Relaxed structures from a DFT study of these cases:
- a C vacancy with N in place of Si beside it near the interface of SiO2 on the polar faces of 4H-SiC
- a C vacancy near the interface of SiO2 on the polar faces of 4H-SiC

They can include metastable forms and reference structures, such as a clean host or a free molecule. Learned potentials proposed many of the starting structures, and made any amorphous part.

A periodic cell (C90H8NO63Si119, charge -2, net moment 1 μB), relaxed in r2SCAN:
281
Lattice="11.0972 0 0 -0.4268 11.089 0 -0.8096 0.6209 25.9901" pbc="T T T"
C 4.052 4.647 0.499
C 4.925 1.645 0.638
C 3.161 7.638 0.623
C 7.95 1.054 0.733
C 0.961 5.312 0.724
C 6.149 6.876 0.694
C 8.266 9.041 0.699
C 10.839 0.124 0.76
C 1.875 2.394 0.751
C 10.002 3.064 0.779
C 7.023 3.903 0.77
C 9.173 6.08 0.809
C 0.171 8.303 0.794
C 5.294 9.829 0.775
C 2.307 10.574 0.752
Si 3.615 2.909 1.233
Si 2.743 5.865 1.172
Si 6.587 2.188 1.35
Si 5.729 5.142 1.297
Si 4.869 8.1 1.334
Si 1.883 8.831 1.343
Si 7.023 10.334 1.276
Si 1.448 0.675 1.382
Si 0.595 3.59 1.385
Si 8.726 4.331 1.392
Si -0.236 6.599 1.433
Si 7.844 7.335 1.356
Si 9.973 9.513 1.383
Si 4.025 11.056 1.363
Si 9.621 1.378 1.497
C 2.738 5.857 3.115
C 6.583 2.165 3.227
C 3.608 2.911 3.152
C 5.716 5.126 3.187
C 7.864 7.335 3.23
C 4.87 8.087 3.207
C 1.892 8.819 3.222
C 7.024 10.326 3.188
C 4.023 11.05 3.233
C 1.453 0.682 3.255
C 9.589 1.4 3.326
C 0.606 3.619 3.255
C 8.725 4.37 3.256
C -0.233 6.588 3.28
C 9.987 9.536 3.258
Si 5.297 3.399 3.844
Si 2.327 4.14 3.822
Si 4.436 6.358 3.823
Si 6.581 8.588 3.849
Si 6.161 0.443 3.867
Si 3.17 1.191 3.858
Si 0.193 1.908 3.933
Si 8.286 2.646 3.897
Si 10.436 4.86 3.892
Si 7.427 5.609 3.859
Si 1.485 7.087 3.855
Si 9.57 7.818 3.897
Si 3.595 9.318 3.864
Si 0.607 10.039 3.888
Si 8.713 10.766 3.912
C 6.158 0.433 5.748
C 3.165 1.184 5.747
C 5.297 3.395 5.731
C 2.328 4.141 5.722
C 7.43 5.612 5.737
C 4.438 6.365 5.711
C 1.483 7.09 5.743
C 6.581 8.588 5.743
C 3.594 9.313 5.742
C 0.177 1.91 5.803
C 8.283 2.647 5.765
C 10.437 4.869 5.755
C 9.573 7.823 5.77
C 0.608 10.043 5.773
C 8.71 10.771 5.787
Si 1.464 0.682 6.417
Si 9.548 1.411 6.425
Si 6.569 2.156 6.393
Si 3.597 2.904 6.383
Si 0.625 3.645 6.391
Si 8.724 4.378 6.375
Si 5.709 5.13 6.357
Si 2.753 5.859 6.389
Si -0.225 6.594 6.383
Si 7.852 7.341 6.38
Si 4.873 8.085 6.382
Si 1.9 8.815 6.402
Si 9.997 9.547 6.417
Si 7.002 10.305 6.431
Si 4.022 11.036 6.384
C 8.741 4.378 8.219
C 5.696 5.138 8.207
C -0.216 6.604 8.25
C 7.851 7.348 8.244
C 4.017 11.018 8.248
C 1.457 0.684 8.293
C 9.531 1.407 8.301
C 6.558 2.17 8.257
C 3.582 2.897 8.262
C 0.629 3.645 8.258
C 2.753 5.855 8.28
C 4.88 8.087 8.266
C 1.903 8.818 8.283
C 9.998 9.552 8.292
C 7.002 10.322 8.321
Si 6.99 3.917 8.85
Si 9.156 6.125 8.846
Si 4.861 1.652 8.906
Si 1.891 2.414 8.929
Si 10.018 3.126 8.869
Si 4.033 4.604 8.916
Si 1.047 5.362 8.918
Si 6.15 6.839 8.907
Si 3.188 7.583 8.926
Si 0.198 8.323 8.918
Si 8.28 9.065 8.93
Si 5.296 9.813 8.946
Si 2.332 10.552 8.943
Si -0.692 11.287 8.934
Si 7.792 0.988 9.028
C 7.037 4.049 10.584
C 10.044 3.108 10.72
C 9.205 6.153 10.688
C 1.881 2.412 10.823
C 4.054 4.543 10.814
C 1.061 5.353 10.822
C 6.139 6.881 10.797
C 3.202 7.572 10.825
C 0.228 8.335 10.804
C 8.301 9.038 10.815
C 5.303 9.869 10.835
C 2.383 10.601 10.812
C -0.713 11.294 10.819
C 7.742 0.953 11.029
Si 8.699 4.375 11.081
Si 5.808 5.064 11.347
Si 1.471 0.679 11.412
Si 2.787 5.818 11.447
Si -0.233 6.59 11.403
Si 7.88 7.292 11.391
Si 1.948 8.863 11.419
Si 10.011 9.551 11.41
Si 9.524 1.457 11.494
Si 3.6 2.782 11.514
Si 0.596 3.628 11.456
Si 4.895 8.126 11.468
Si 7.02 10.263 11.499
Si 4.23 11.358 11.517
N 6.5 1.404 11.847
C 8.756 4.329 12.81
C 5.828 5.061 13.237
C 1.489 0.676 13.283
C 6.645 2.044 13.3
C -0.264 6.529 13.313
C 7.913 7.246 13.301
C 1.901 8.804 13.299
C 10.032 9.547 13.285
C 0.572 3.619 13.416
C 2.796 5.851 13.353
C 4.93 8.05 13.423
C 7.05 10.216 13.382
C 4.044 10.999 13.444
C 9.597 1.437 13.457
C 3.579 2.919 13.483
Si 8.346 2.846 13.824
Si 5.384 3.359 13.847
Si 10.195 4.777 13.849
Si 7.638 5.408 13.78
Si 4.573 6.273 13.896
Si 1.446 7.075 13.89
Si 9.609 7.799 13.857
Si 0.636 10.042 13.89
Si 6.201 0.375 13.985
Si 3.187 1.144 13.981
Si 0.233 1.868 14.001
Si 2.258 4.19 14.033
Si 6.68 8.49 13.994
Si 3.579 9.236 14.022
Si 8.741 10.757 13.951
C 8.695 4.371 15.133
H 1.31 7.151 15.343
O 5.582 3.532 15.509
O 4.808 6.09 15.535
O 9.561 7.931 15.498
O 0.689 10.203 15.548
O 2.96 1.043 15.623
O 7.007 8.522 15.643
O 8.757 10.505 15.596
O 5.662 11.429 15.627
O 0.425 1.65 15.679
O 1.974 4.491 15.658
O 3.345 8.943 15.658
Si 8.506 8.989 16.142
Si 1.539 0.54 16.224
H 8.66 4.395 16.22
Si 5.224 4.805 16.441
H 10.388 1.678 17.07
Si 2.451 5.102 17.077
O 2.524 6.716 17.121
Si 3.113 8.233 17.099
Si 6.232 0.721 17.157
O 7.433 1.79 17.337
O 3.916 4.46 17.345
O 6.302 5.177 17.597
O 8.78 8.947 17.719
O 4.884 1.424 17.755
O 4.573 8.192 17.788
O 1.235 11.482 17.835
O 10.013 1.496 17.948
O 6.118 10.418 17.954
O 2.108 9.068 18.075
O 1.562 4.577 18.334
Si 8.613 2.137 18.375
O 8.76 3.756 18.524
O 8.972 6.466 18.704
Si 5.603 9.055 18.66
Si 8.409 7.972 18.94
Si 1.495 10.297 18.928
Si 4.56 2.183 19.148
O 6.799 8.043 19.067
Si 5.884 4.997 19.185
O 2.998 2.57 19.318
O 5.486 3.454 19.431
Si 8.702 5.062 19.476
H 4.831 5.912 19.618
Si 1.902 3.697 19.656
O 0.08 9.996 19.651
O 8.167 1.454 19.781
O 4.864 9.506 20.019
O 7.213 5.215 20.093
O 0.528 3.014 20.188
O 2.517 10.638 20.17
O 4.982 1.13 20.296
O 9.067 8.562 20.286
O 9.774 4.86 20.667
Si 4.067 10.733 20.677
Si -0.995 9.68 20.811
O 2.443 4.643 20.893
Si 8.674 1.157 21.274
Si -0.518 3.6 21.293
O 9.252 10.97 21.301
O 9.542 2.455 21.733
O 1.047 6.695 21.753
O -0.221 9.031 22.081
O 7.354 0.927 22.21
Si 1.651 5.245 22.178
O 4.52 10.658 22.236
O 0.409 4.216 22.497
Si 0.195 7.638 22.759
Si 5.619 11.53 23.066
O 9.96 6.803 23.199
O 2.524 5.516 23.513
O 5.212 1.585 23.814
O 1.144 7.914 24.046
O 8.823 4.471 24.093
O 4.108 3.713 24.22
O 9.754 2.047 24.319
O 5.07 6.008 24.304
O 3.928 8.199 24.266
O 6.665 8.267 24.273
O 2.365 10.124 24.326
O 8.701 10.391 24.33
O 6.156 10.674 24.313
O -0.01 11.261 24.327
O 2.62 1.592 24.357
Si 9.579 5.888 24.472
Si 3.674 5.188 24.614
Si 4.072 2.216 24.749
Si 5.312 7.529 24.823
Si 2.433 8.572 24.771
Si 7.309 9.687 24.842
Si 1.489 11.334 24.905
Si 9.623 11.641 24.892
Si 8.787 3.136 25.049
O 7.432 2.158 25.32
O -0.105 5.678 25.28
O 8.533 6.775 25.345
H 0.981 3.024 25.646
H 6.246 4.511 25.666
H -0.663 8.881 25.689
H 4.454 10.463 25.674

A periodic cell (C90H8NO63Si119, charge -1), relaxed in r2SCAN:
281
Lattice="11.0972 0 0 -0.4268 11.089 0 -0.8096 0.6209 25.9901" pbc="T T T"
C 4.045 4.66 0.499
C 4.92 1.657 0.644
C 3.155 7.652 0.627
C 7.944 1.067 0.74
C 0.955 5.325 0.725
C 6.142 6.89 0.7
C 8.261 9.055 0.707
C 10.834 0.138 0.767
C 1.869 2.406 0.755
C 9.995 3.077 0.784
C 7.016 3.915 0.777
C 9.167 6.093 0.812
C 0.167 8.318 0.801
C 5.288 9.843 0.783
C 2.302 10.588 0.758
Si 3.61 2.922 1.231
Si 2.737 5.878 1.168
Si 5.722 5.156 1.295
Si 4.862 8.114 1.336
Si 1.88 8.846 1.345
Si 7.017 10.348 1.279
Si 1.442 0.688 1.384
Si 6.58 2.201 1.354
Si 0.588 3.602 1.384
Si 8.72 4.343 1.394
Si -0.241 6.612 1.433
Si 7.837 7.348 1.357
Si 9.967 9.527 1.385
Si 4.019 11.069 1.367
Si 9.615 1.392 1.502
C 2.731 5.871 3.117
C 6.575 2.178 3.236
C 3.601 2.925 3.157
C 5.709 5.14 3.19
C 7.858 7.349 3.234
C 4.862 8.104 3.216
C 1.889 8.835 3.231
C 7.016 10.341 3.198
C 4.018 11.065 3.243
C 1.448 0.696 3.263
C 9.58 1.415 3.335
C 0.599 3.632 3.258
C 8.717 4.382 3.262
C -0.239 6.602 3.282
C 9.981 9.55 3.263
Si 5.291 3.414 3.844
Si 2.32 4.154 3.817
Si 4.429 6.373 3.82
Si 6.575 8.602 3.85
Si 6.154 0.458 3.875
Si 3.165 1.205 3.861
Si 0.186 1.922 3.933
Si 8.276 2.658 3.904
Si 10.429 4.873 3.889
Si 7.421 5.624 3.857
Si 1.479 7.102 3.852
Si 9.564 7.832 3.895
Si 3.59 9.337 3.872
Si 0.6 10.053 3.888
Si 8.707 10.779 3.914
C 5.29 3.41 5.738
C 2.318 4.158 5.722
C 7.425 5.626 5.738
C 4.431 6.381 5.712
C 1.476 7.108 5.744
C 6.575 8.601 5.749
C 6.151 0.45 5.768
C 3.159 1.201 5.76
C 0.169 1.923 5.808
C 8.268 2.658 5.783
C 10.43 4.883 5.756
C 9.567 7.836 5.773
C 3.591 9.339 5.765
C 0.601 10.056 5.778
C 8.703 10.783 5.793
Si 5.706 5.148 6.349
Si 1.455 0.693 6.415
Si 9.54 1.421 6.426
Si 6.553 2.171 6.41
Si 3.588 2.925 6.372
Si 0.615 3.66 6.384
Si 8.718 4.393 6.372
Si 2.745 5.878 6.379
Si -0.232 6.608 6.379
Si 7.848 7.354 6.377
Si 4.869 8.099 6.381
Si 1.892 8.83 6.402
Si 9.991 9.558 6.415
Si 6.998 10.316 6.434
Si 4.019 11.063 6.405
C 8.738 4.389 8.219
C 5.695 5.156 8.2
C -0.221 6.615 8.249
C 7.85 7.359 8.247
C 1.45 0.692 8.298
C 9.521 1.415 8.305
C 6.53 2.184 8.302
C 3.564 2.93 8.259
C 0.617 3.659 8.254
C 2.741 5.878 8.271
C 4.875 8.101 8.269
C 1.899 8.833 8.29
C 9.995 9.56 8.295
C 6.998 10.331 8.331
C 4.017 11.06 8.311
Si 6.992 3.941 8.85
Si 9.154 6.134 8.846
Si 4.822 1.721 8.932
Si 1.869 2.427 8.911
Si 10.01 3.135 8.866
Si 4.027 4.646 8.889
Si 1.04 5.373 8.912
Si 6.151 6.852 8.903
Si 3.183 7.596 8.922
Si 0.192 8.33 8.917
Si 8.28 9.072 8.93
Si 5.3 9.815 8.946
Si 2.321 10.559 8.945
Si -0.701 11.293 8.933
Si 7.789 0.993 9.037
C 7.05 4.068 10.58
C 10.048 3.106 10.718
C 9.208 6.155 10.69
C 1.886 2.411 10.804
C 4.057 4.596 10.783
C 1.061 5.353 10.818
C 6.151 6.872 10.795
C 3.202 7.575 10.826
C 0.225 8.332 10.806
C 8.306 9.041 10.818
C 5.324 9.808 10.84
C 2.379 10.58 10.831
C -0.703 11.291 10.819
C 7.742 0.959 11.035
Si 8.709 4.378 11.085
Si 5.82 5.072 11.344
Si 1.464 0.684 11.417
Si 3.606 2.863 11.391
Si 2.781 5.832 11.44
Si -0.234 6.586 11.405
Si 7.888 7.291 11.395
Si 1.935 8.831 11.435
Si 10.016 9.55 11.416
Si 9.535 1.455 11.499
Si 0.595 3.629 11.451
Si 4.904 8.079 11.479
Si 7.033 10.258 11.502
Si 4.156 11.08 11.555
N 6.525 1.535 11.783
C 8.764 4.316 12.813
C 5.839 5.045 13.229
C 1.492 0.663 13.277
C 6.667 2.023 13.28
C 2.807 5.832 13.342
C -0.262 6.517 13.313
C 7.918 7.238 13.302
C 1.899 8.778 13.309
C 10.035 9.54 13.289
C 3.626 2.865 13.365
C 0.585 3.604 13.407
C 4.934 8.024 13.43
C 7.046 10.211 13.38
C 9.609 1.428 13.461
C 4.039 10.947 13.451
Si 8.361 2.835 13.837
Si 5.408 3.334 13.817
Si 7.648 5.397 13.783
Si 10.203 4.766 13.852
Si 4.585 6.245 13.903
Si 1.445 7.046 13.899
Si 9.613 7.789 13.863
Si 0.638 10.028 13.896
Si 6.203 0.363 13.995
Si 3.189 1.124 13.954
Si 0.242 1.857 14.006
Si 2.281 4.161 13.993
Si 6.685 8.477 13.999
Si 8.745 10.75 13.957
Si 3.573 9.183 14.05
C 8.709 4.364 15.139
H 1.313 7.106 15.352
O 5.554 3.497 15.479
O 4.82 6.057 15.535
O 9.567 7.924 15.499
O 0.714 10.203 15.545
O 2.976 1.063 15.594
O 2.055 4.423 15.625
O 7.013 8.515 15.642
O 8.758 10.495 15.596
O 5.649 11.432 15.624
O 0.444 1.643 15.678
O 3.345 8.901 15.674
Si 1.566 0.541 16.224
H 8.678 4.39 16.225
Si 8.511 8.98 16.15
Si 5.236 4.766 16.437
H 10.395 1.662 17.083
Si 2.473 5.051 17.065
O 2.53 6.668 17.107
Si 3.109 8.189 17.122
Si 6.233 0.703 17.165
O 7.441 1.766 17.33
O 3.938 4.426 17.355
O 6.327 5.128 17.578
O 8.788 8.938 17.721
O 4.886 1.405 17.759
O 4.568 8.159 17.808
O 1.278 11.465 17.827
O 6.113 10.386 17.933
O 10.014 1.461 17.952
O 2.092 9.027 18.076
O 1.563 4.519 18.3
Si 8.619 2.118 18.377
O 8.777 3.737 18.507
O 8.987 6.451 18.691
Si 5.61 9.029 18.664
Si 8.423 7.954 18.941
Si 1.504 10.274 18.93
O 6.811 8.019 19.055
Si 4.569 2.163 19.158
Si 5.904 4.968 19.174
O 3.01 2.553 19.329
O 5.505 3.428 19.43
Si 8.721 5.044 19.462
H 4.851 5.89 19.589
O 0.082 10 19.644
Si 1.903 3.674 19.651
O 8.161 1.445 19.781
O 4.889 9.489 20.027
O 7.232 5.196 20.078
O 0.534 2.988 20.186
O 2.534 10.605 20.163
O 4.993 1.106 20.299
O 9.081 8.545 20.283
O 9.792 4.844 20.652
Si 4.08 10.71 20.683
Si -0.991 9.676 20.808
O 2.433 4.648 20.869
Si 8.671 1.147 21.276
Si -0.51 3.582 21.29
O 9.246 10.959 21.294
O 9.543 2.444 21.731
O 1.044 6.693 21.751
O -0.211 9.034 22.077
O 7.351 0.921 22.212
Si 1.65 5.242 22.167
O 4.523 10.642 22.243
O 0.415 4.206 22.49
Si 0.197 7.639 22.758
Si 5.615 11.528 23.069
O 9.959 6.811 23.2
O 2.529 5.511 23.499
O 5.201 1.584 23.809
O 1.146 7.916 24.046
O 8.814 4.484 24.098
O 4.123 3.723 24.23
O 9.743 2.059 24.324
O 5.067 6.022 24.308
O 3.925 8.215 24.271
O 6.664 8.278 24.282
O 2.357 10.138 24.331
O 8.698 10.401 24.338
O 6.152 10.686 24.327
O -0.016 11.277 24.334
O 2.614 1.609 24.365
Si 9.574 5.899 24.473
Si 3.673 5.196 24.608
Si 4.072 2.224 24.749
Si 5.308 7.543 24.825
Si 2.429 8.585 24.771
Si 7.306 9.698 24.848
Si 1.484 11.349 24.908
Si 9.617 11.655 24.896
Si 8.776 3.149 25.052
O 7.421 2.171 25.328
O -0.11 5.685 25.284
O 8.531 6.789 25.351
H 0.975 3.036 25.65
H 6.239 4.52 25.673
H -0.665 8.898 25.695
H 4.448 10.478 25.681

A periodic cell (C90H8NO63Si119, net moment 1 μB), relaxed in r2SCAN:
281
Lattice="11.0972 0 0 -0.4268 11.089 0 -0.8096 0.6209 25.9901" pbc="T T T"
C 4.069 4.638 0.494
C 4.941 1.637 0.638
C 3.18 7.627 0.618
C 10.862 0.113 0.749
C 7.972 1.043 0.723
C 1.896 2.384 0.747
C 0.983 5.304 0.717
C 6.168 6.866 0.688
C 8.287 9.029 0.688
C 2.328 10.561 0.747
C 10.025 3.054 0.773
C 7.044 3.893 0.763
C 9.195 6.071 0.803
C 0.195 8.292 0.792
C 5.314 9.818 0.773
Si 3.635 2.901 1.221
Si 2.765 5.856 1.161
Si 6.607 2.178 1.332
Si 5.748 5.133 1.279
Si 7.865 7.324 1.339
Si 4.888 8.087 1.322
Si 1.907 8.82 1.334
Si 7.045 10.323 1.256
Si 4.043 11.045 1.349
Si 1.47 0.662 1.366
Si 0.618 3.581 1.37
Si 8.75 4.322 1.375
Si -0.213 6.589 1.424
Si 9.994 9.502 1.364
Si 9.646 1.366 1.479
C 2.765 5.846 3.121
C 1.482 0.67 3.248
C 6.608 2.155 3.221
C 3.632 2.901 3.151
C 8.751 4.362 3.248
C 5.742 5.116 3.183
C 7.889 7.323 3.224
C 4.891 8.075 3.21
C 1.919 8.807 3.226
C 10.013 9.523 3.248
C 7.048 10.314 3.179
C 4.046 11.038 3.23
C 9.618 1.39 3.314
C 0.635 3.613 3.25
C -0.206 6.576 3.279
Si 6.184 0.43 3.842
Si 3.197 1.181 3.844
Si 5.322 3.393 3.825
Si 2.357 4.128 3.813
Si 7.452 5.599 3.843
Si 4.464 6.345 3.818
Si 1.512 7.074 3.847
Si 6.605 8.574 3.829
Si 0.226 1.899 3.906
Si 8.316 2.637 3.868
Si 10.463 4.848 3.879
Si 9.595 7.807 3.88
Si 3.62 9.31 3.859
Si 0.632 10.028 3.872
Si 8.74 10.754 3.885
C 6.183 0.421 5.736
C 8.319 2.64 5.745
C 5.326 3.388 5.727
C 2.364 4.127 5.732
C 7.459 5.601 5.737
C 4.473 6.348 5.729
C 1.512 7.074 5.747
C 6.605 8.571 5.732
C 3.197 1.175 5.752
C 0.221 1.903 5.779
C 10.466 4.854 5.757
C 9.6 7.81 5.765
C 3.623 9.308 5.761
C 0.635 10.031 5.769
C 8.739 10.761 5.768
Si 6.605 2.146 6.332
Si 1.492 0.671 6.398
Si 9.6 1.404 6.368
Si 3.633 2.89 6.375
Si 0.659 3.632 6.376
Si 8.752 4.368 6.355
Si 5.749 5.115 6.358
Si 2.784 5.845 6.386
Si -0.2 6.581 6.371
Si 7.88 7.333 6.364
Si 4.903 8.073 6.377
Si 1.921 8.8 6.391
Si 10.022 9.536 6.396
Si 7.03 10.286 6.388
Si 4.051 11.036 6.377
C 9.602 1.409 8.235
C 6.612 2.141 8.204
C 8.764 4.369 8.227
C 5.751 5.109 8.249
C -0.196 6.585 8.249
C 7.873 7.342 8.242
C 1.486 0.673 8.289
C 3.637 2.878 8.299
C 0.672 3.632 8.255
C 2.787 5.837 8.289
C 4.904 8.073 8.278
C 1.92 8.8 8.283
C 10.017 9.543 8.28
C 7.024 10.3 8.282
C 4.045 11.031 8.297
Si 10.066 3.119 8.85
Si 7.04 3.857 8.803
Si 9.175 6.121 8.832
Si 7.9 0.951 8.88
Si 4.945 1.662 8.87
Si 1.92 2.395 8.934
Si 4.062 4.596 8.934
Si 1.073 5.35 8.918
Si 6.179 6.829 8.902
Si 3.204 7.566 8.926
Si 0.202 8.308 8.907
Si 8.297 9.064 8.91
Si 5.32 9.801 8.932
Si 2.328 10.527 8.924
Si -0.665 11.275 8.909
C 10.088 3.118 10.712
C 7.045 3.651 10.669
C 9.147 6.118 10.682
C 7.792 1.147 10.798
C 1.894 2.39 10.835
C 4.07 4.51 10.84
C 1.069 5.345 10.826
C 6.165 6.784 10.799
C 3.199 7.551 10.83
C 0.173 8.301 10.795
C 8.249 9.107 10.802
C 5.27 9.86 10.832
C 2.281 10.52 10.807
C -0.721 11.292 10.801
N 6.733 2.22 11.03
Si 8.75 4.328 11.125
Si 1.422 0.67 11.425
Si 5.804 4.979 11.426
Si -0.261 6.561 11.407
Si 7.867 7.318 11.401
Si 1.884 8.786 11.434
Si 9.982 9.559 11.409
Si 9.554 1.486 11.472
Si 0.622 3.631 11.476
Si 2.788 5.807 11.474
Si 4.898 8.07 11.479
Si 6.966 10.408 11.456
Si 3.933 11.062 11.52
Si 3.584 2.792 11.555
C 8.723 4.322 12.851
C 1.465 0.678 13.281
C 5.823 5.054 13.309
C -0.288 6.537 13.3
C 7.897 7.28 13.289
C 1.872 8.797 13.304
C 10.005 9.566 13.276
C 7.01 10.31 13.336
C 9.579 1.469 13.441
C 0.572 3.633 13.426
C 2.793 5.851 13.371
C 4.918 8.063 13.407
C 4.01 11 13.426
C 3.59 2.902 13.496
C 6.651 2.167 13.778
Si 7.645 5.441 13.825
Si 10.191 4.798 13.867
Si 4.564 6.301 13.937
Si 1.42 7.068 13.899
Si 9.591 7.821 13.86
Si 0.605 10.046 13.903
Si 8.718 10.795 13.944
Si 6.17 0.436 14.048
Si 3.151 1.144 13.999
Si 0.214 1.88 14.004
Si 8.336 2.876 13.955
Si 6.662 8.546 13.959
Si 3.552 9.22 14.046
Si 5.361 3.396 14.06
Si 2.255 4.193 14.068
C 8.76 4.457 15.179
H 1.258 7.133 15.344
O 9.534 7.955 15.492
O 2.933 1.027 15.626
O 4.774 6.235 15.576
O 6.98 8.568 15.593
O 0.653 10.215 15.551
O 8.725 10.523 15.578
O 0.409 1.666 15.667
O 5.378 3.698 15.69
O 2.017 4.487 15.688
O 3.31 8.939 15.661
O 5.549 11.284 15.657
Si 8.471 9.009 16.142
Si 1.503 0.551 16.244
H 8.762 4.541 16.262
Si 5.136 5.009 16.587
H 10.362 1.747 17.085
Si 2.352 5.171 17.132
O 2.352 6.79 17.117
Si 3.056 8.258 17.127
Si 6.184 0.663 17.173
O 7.401 1.723 17.294
O 3.845 4.705 17.512
O 6.247 5.354 17.706
O 8.7 8.939 17.716
O 1.61 0.437 17.847
O 4.849 1.396 17.753
O 4.518 8.154 17.805
O 9.972 1.518 17.94
O 6.074 10.376 17.982
O 2.099 9.15 18.081
O 1.447 4.574 18.336
Si 8.552 2.13 18.357
O 8.664 3.754 18.485
O 8.913 6.459 18.694
Si 5.539 9.025 18.697
Si 8.355 7.962 18.953
Si 1.454 10.348 18.956
Si 4.549 2.191 19.135
O 6.745 8.032 19.113
O 2.992 2.606 19.261
Si 5.87 5.025 19.29
O 5.498 3.454 19.369
Si 8.68 5.045 19.467
Si 1.871 3.691 19.646
O 0.036 10.01 19.64
O 8.124 1.447 19.765
H 4.824 5.885 19.833
O 4.767 9.501 20.023
O 0.536 2.957 20.204
O 7.225 5.189 20.166
O 2.461 10.697 20.2
O 4.955 1.147 20.297
O 9.041 8.557 20.279
O 9.808 4.835 20.599
Si 4.021 10.758 20.69
Si 10.07 9.68 20.808
O 2.422 4.644 20.869
Si 8.647 1.158 21.259
Si -0.52 3.58 21.279
O 9.22 10.969 21.294
O 9.512 2.458 21.717
O 1.053 6.702 21.744
O -0.236 9.033 22.069
O 7.336 0.928 22.203
Si 1.641 5.245 22.163
O 4.496 10.674 22.24
O 0.394 4.219 22.482
Si 0.199 7.645 22.745
Si 5.615 11.522 23.065
O 9.972 6.8 23.193
O 2.525 5.506 23.499
O 5.231 1.575 23.84
O 1.149 7.923 24.036
O 8.839 4.468 24.093
O 4.114 3.705 24.216
O 9.783 2.041 24.309
O 5.082 5.994 24.3
O 3.944 8.186 24.26
O 6.688 8.246 24.269
O 2.397 10.12 24.327
O 8.714 10.383 24.321
O 6.162 10.65 24.3
O 0.008 11.237 24.322
O 2.626 1.588 24.359
Si 9.601 5.883 24.462
Si 3.679 5.181 24.593
Si 4.079 2.21 24.745
Si 5.329 7.516 24.808
Si 2.448 8.564 24.755
Si 7.324 9.673 24.824
Si 1.507 11.322 24.893
Si 9.642 11.631 24.873
Si 8.811 3.127 25.034
O 7.462 2.142 25.315
O -0.081 5.668 25.277
O 8.565 6.775 25.345
H 1.005 3.016 25.642
H 6.265 4.503 25.658
H -0.631 8.866 25.687
H 4.471 10.448 25.67
